Relaxed structures: P63/mmc MoTe2(0001) on Pnma ThS2(001)

8 cells of MoTe2(0001) on 3 of ThS2(001), with [11-20] along [100]; the film is strained by +4.7% and +2.5% in the plane and −2.2% along its normal. The learned potential PET-MAD placed the film on the substrate, for up to three pairs of terminations. DFT then relaxed up to 6 Å on each side of the interface, with the rest of the substrate held and the rest of the film rigid, and the same atoms of each slab alone.

The interface (32 Mo, 72 S, 64 Te and 36 Th atoms), relaxed in r2SCAN+rVV10:
204
Lattice="0 7.2693 0 -12.856 0 0 0 0 64.8" pbc="T T F"
S -11.787 3.367 6.629
S -7.502 3.367 6.629
S -3.216 3.367 6.629
S -9.645 6.24 7.351
S -5.36 6.24 7.351
S -1.075 6.24 7.351
Th -9.647 1.849 7.477
Th -5.362 1.849 7.477
Th -1.076 1.849 7.477
S -11.786 0.915 8.936
S -7.501 0.915 8.936
S -3.215 0.915 8.936
Th -11.793 5.428 9.029
Th -7.507 5.428 9.029
Th -3.222 5.428 9.029
S -9.645 3.477 9.68
S -5.36 3.477 9.68
S -1.074 3.477 9.68
S -9.643 7.063 11.115
S -5.357 7.063 11.115
S -1.072 7.063 11.115
Th -11.785 1.782 11.562
Th -7.499 1.782 11.562
Th -3.214 1.782 11.562
S -11.785 4.651 11.893
S -7.499 4.651 11.893
S -3.214 4.651 11.893
S -9.642 2.619 13.101
S -5.357 2.619 13.101
S -1.071 2.619 13.101
Th -9.642 5.446 13.519
Th -5.357 5.446 13.519
Th -1.071 5.446 13.519
S -11.785 0.209 13.925
S -7.499 0.209 13.925
S -3.214 0.209 13.925
S -11.785 3.844 15.381
S -7.499 3.844 15.381
S -3.214 3.844 15.381
Th -9.642 1.812 15.787
Th -5.357 1.812 15.787
Th -1.071 1.812 15.787
S -9.642 6.253 16.205
S -5.357 6.253 16.205
S -1.071 6.253 16.205
S -11.785 1.016 17.413
S -7.499 1.016 17.413
S -3.214 1.016 17.413
Th -11.785 5.458 17.831
Th -7.499 5.458 17.831
Th -3.214 5.458 17.831
S -9.642 3.425 18.237
S -5.357 3.425 18.237
S -1.071 3.425 18.237
S -9.642 7.06 19.694
S -5.357 7.06 19.694
S -1.071 7.06 19.694
Th -11.785 1.823 20.099
Th -7.499 1.823 20.099
Th -3.214 1.823 20.099
S -11.785 4.651 20.517
S -7.499 4.651 20.517
S -3.214 4.651 20.517
S -9.642 2.619 21.725
S -5.357 2.619 21.725
S -1.071 2.619 21.725
Th -9.642 5.446 22.143
Th -5.357 5.446 22.143
Th -1.071 5.446 22.143
S -11.785 0.209 22.549
S -7.499 0.209 22.549
S -3.214 0.209 22.549
S -11.785 3.844 24.006
S -7.499 3.844 24.006
S -3.214 3.844 24.006
Th -9.642 1.812 24.412
Th -5.357 1.812 24.412
Th -1.071 1.812 24.412
S -9.642 6.253 24.829
S -5.357 6.253 24.829
S -1.071 6.253 24.829
S -11.785 1.016 26.037
S -7.499 1.016 26.037
S -3.214 1.016 26.037
Th -11.784 5.433 26.393
Th -7.5 5.434 26.389
Th -3.214 5.434 26.387
S -9.657 3.42 26.834
S -5.359 3.426 26.848
S -1.054 3.422 26.835
S -5.356 7.072 28.196
S -9.642 7.085 28.267
S -1.071 7.086 28.263
Th -11.782 1.827 28.825
Th -7.5 1.796 28.833
Th -3.215 1.793 28.836
S -7.544 4.56 29.031
S -3.175 4.556 29.027
S -11.778 4.592 29.053
Th -5.357 5.458 30.432
S -9.662 2.643 30.532
S -5.356 2.642 30.519
S -1.05 2.642 30.528
Th -9.64 5.5 30.537
Th -1.072 5.494 30.521
S -11.786 7.138 31.124
S -7.434 7.167 31.064
S -3.278 7.156 31.073
Te -5.344 1.27 33.997
Te -8.563 3.099 34.048
Te -2.12 3.104 34.032
Te -5.342 4.922 34.013
Te -11.78 1.335 34.092
Te -11.775 4.885 34.092
Te -8.653 6.699 34.103
Te -2.017 6.705 34.085
Mo -9.654 1.306 35.823
Mo -3.207 1.275 35.757
Mo -6.419 3.086 35.764
Mo -3.2 4.908 35.785
Mo -12.786 6.746 35.846
Mo -6.438 6.738 35.753
Mo -0.028 3.104 35.856
Mo -9.65 4.866 35.86
Te -5.34 1.267 37.508
Te -5.351 4.923 37.505
Te -8.551 6.73 37.549
Te -2.123 6.736 37.532
Te -11.762 1.306 37.604
Te -8.512 3.077 37.574
Te -2.182 3.086 37.553
Te -11.773 4.906 37.607
Te -9.652 1.281 41.029
Te -3.223 1.281 41.029
Te -6.438 3.099 41.029
Te -0.009 3.099 41.029
Te -9.652 4.916 41.029
Te -3.223 4.916 41.029
Te -6.438 6.733 41.029
Te -0.009 6.733 41.029
Mo -11.79 1.28 42.788
Mo -5.362 1.28 42.788
Mo -8.576 3.097 42.788
Mo -2.148 3.097 42.788
Mo -11.79 4.915 42.788
Mo -5.362 4.915 42.788
Mo -8.576 6.732 42.788
Mo -2.148 6.732 42.788
Te -9.653 1.279 44.545
Te -3.225 1.279 44.545
Te -6.439 3.096 44.545
Te -0.011 3.096 44.545
Te -9.653 4.913 44.545
Te -3.225 4.913 44.545
Te -6.439 6.731 44.545
Te -0.011 6.731 44.545
Te -11.786 1.284 47.982
Te -5.358 1.284 47.982
Te -8.572 3.101 47.982
Te -2.144 3.101 47.982
Te -11.786 4.918 47.982
Te -5.358 4.918 47.982
Te -8.572 6.736 47.982
Te -2.144 6.736 47.982
Mo -9.65 1.283 49.74
Mo -3.222 1.283 49.74
Mo -6.436 3.1 49.74
Mo -0.008 3.1 49.74
Mo -9.65 4.918 49.74
Mo -3.222 4.918 49.74
Mo -6.436 6.735 49.74
Mo -0.008 6.735 49.74
Te -11.786 1.28 51.499
Te -5.358 1.28 51.499
Te -8.572 3.097 51.499
Te -2.144 3.097 51.499
Te -11.786 4.914 51.499
Te -5.358 4.914 51.499
Te -8.572 6.731 51.499
Te -2.144 6.731 51.499
Te -9.671 1.277 54.87
Te -3.243 1.277 54.87
Te -6.457 3.094 54.87
Te -0.029 3.094 54.87
Te -9.671 4.912 54.87
Te -3.243 4.912 54.87
Te -6.457 6.729 54.87
Te -0.029 6.729 54.87
Mo -11.809 1.277 56.623
Mo -5.381 1.277 56.623
Mo -8.595 3.094 56.623
Mo -2.167 3.094 56.623
Mo -11.809 4.912 56.623
Mo -5.381 4.912 56.623
Mo -8.595 6.729 56.623
Mo -2.167 6.729 56.623
Te -9.672 1.274 58.375
Te -3.244 1.274 58.375
Te -6.458 3.092 58.375
Te -0.03 3.092 58.375
Te -9.672 4.909 58.375
Te -3.244 4.909 58.375
Te -6.458 6.726 58.375
Te -0.03 6.726 58.375

The strained slab of P63/mmc MoTe2(0001) alone (32 Mo and 64 Te atoms), relaxed in r2SCAN+rVV10:
96
Lattice="0 7.2693 0 -12.856 0 0 0 0 38.4" pbc="T T F"
Te -11.762 1.315 7.068
Te -5.334 1.315 7.068
Te -8.548 3.132 7.068
Te -2.12 3.132 7.068
Te -11.762 4.95 7.068
Te -5.334 4.95 7.068
Te -8.548 6.767 7.068
Te -2.12 6.767 7.068
Mo -9.629 1.316 8.815
Mo -3.2 1.315 8.815
Mo -12.843 3.133 8.815
Mo -6.415 3.133 8.815
Mo -9.629 4.95 8.815
Mo -3.201 4.95 8.815
Mo -12.843 6.767 8.815
Mo -6.415 6.767 8.815
Te -11.763 1.316 10.562
Te -5.335 1.315 10.562
Te -8.549 3.133 10.562
Te -2.121 3.133 10.562
Te -5.335 4.95 10.562
Te -11.763 4.95 10.562
Te -8.549 6.767 10.562
Te -2.121 6.767 10.562
Te -9.65 1.317 13.965
Te -3.222 1.317 13.965
Te -6.436 3.134 13.965
Te -0.008 3.134 13.965
Te -9.65 4.952 13.965
Te -3.222 4.952 13.965
Te -6.436 6.769 13.965
Te -0.008 6.769 13.965
Mo -11.788 1.316 15.724
Mo -5.36 1.316 15.724
Mo -8.574 3.133 15.724
Mo -2.146 3.133 15.724
Mo -11.788 4.95 15.724
Mo -5.36 4.95 15.724
Mo -8.574 6.768 15.724
Mo -2.146 6.768 15.724
Te -9.652 1.315 17.481
Te -3.223 1.315 17.481
Te -6.438 3.132 17.481
Te -0.01 3.132 17.481
Te -9.652 4.949 17.481
Te -3.223 4.949 17.481
Te -6.438 6.766 17.481
Te -0.01 6.766 17.481
Te -11.784 1.32 20.918
Te -5.356 1.32 20.918
Te -8.57 3.137 20.918
Te -2.142 3.137 20.918
Te -11.784 4.954 20.918
Te -5.356 4.954 20.918
Te -8.57 6.772 20.918
Te -2.142 6.772 20.918
Mo -9.648 1.319 22.677
Mo -3.22 1.319 22.677
Mo -6.434 3.136 22.677
Mo -0.006 3.136 22.677
Mo -9.648 4.954 22.677
Mo -3.22 4.954 22.677
Mo -6.434 6.771 22.677
Mo -0.006 6.771 22.677
Te -11.784 1.315 24.435
Te -5.356 1.315 24.435
Te -8.57 3.133 24.435
Te -2.142 3.133 24.435
Te -11.784 4.95 24.435
Te -5.356 4.95 24.435
Te -8.57 6.767 24.435
Te -2.142 6.767 24.435
Te -9.669 1.313 27.806
Te -3.241 1.313 27.806
Te -6.455 3.13 27.806
Te -0.027 3.13 27.806
Te -9.669 4.947 27.806
Te -3.241 4.947 27.806
Te -6.455 6.765 27.806
Te -0.027 6.765 27.806
Mo -11.807 1.313 29.559
Mo -5.38 1.313 29.559
Mo -8.594 3.13 29.559
Mo -2.166 3.13 29.559
Mo -11.807 4.947 29.559
Mo -5.38 4.947 29.559
Mo -8.594 6.765 29.559
Mo -2.166 6.765 29.559
Te -9.67 1.31 31.311
Te -3.242 1.31 31.311
Te -6.456 3.127 31.311
Te -0.028 3.127 31.311
Te -9.67 4.945 31.311
Te -3.242 4.945 31.311
Te -6.456 6.762 31.311
Te -0.028 6.762 31.311
